Relaxed surfaces of Sc2Ir2Al (Immm)

Miller indices refer to the conventional cell with roughly a = 4.0 Å, b = 5.5 Å, c = 7.7 Å. A slab's termination, or an adsorbate's site, needn't be the most stable one. Unless it was free, the lattice is the bulk crystal's, which may come from another functional.

A (001) slab (2 Al, 4 Ir and 4 Sc atoms), relaxed in RPBE:
10
Lattice="4.0869 0 0 0 5.6882 0 0 0 22.0016" pbc="T T F"
Sc 0 0 7.707
Al 0 2.844 8.834
Ir 2.043 1.359 8.999
Ir 2.043 4.33 8.999
Sc 0 0 10.698
Sc 2.043 2.844 11.303
Ir 0 1.485 13.002
Ir 0 4.203 13.002
Al 2.043 0 13.168
Sc 2.043 2.844 14.294

A (001) slab with C added as an adsorbate (4 Al, 1 C, 8 Ir and 8 Sc atoms), relaxed in RPBE with the first 10 atoms held:
21
Lattice="4.0869 5.6882 0 -4.0869 5.6882 0 0 0 22.0016" pbc="T T F"
Sc 0 0 6.457
Sc 0 5.688 6.457
Al 0 2.844 7.584
Al 0 8.532 7.584
Ir -2.043 4.33 7.749
Ir 2.043 4.33 7.749
Ir -2.043 7.047 7.749
Ir 2.043 7.047 7.749
Sc 0 0 9.448
Sc 0 5.688 9.448
Sc -1.975 8.532 10.143
Sc 1.975 8.532 10.143
Ir 0 1.465 11.76
Ir 0 4.223 11.76
Al -2.043 5.688 11.873
Al 2.043 5.688 11.873
Ir 0 7.106 11.904
Ir 0 9.958 11.904
Sc -1.861 2.844 13.251
Sc 1.861 2.844 13.251
C 0 8.532 13.281
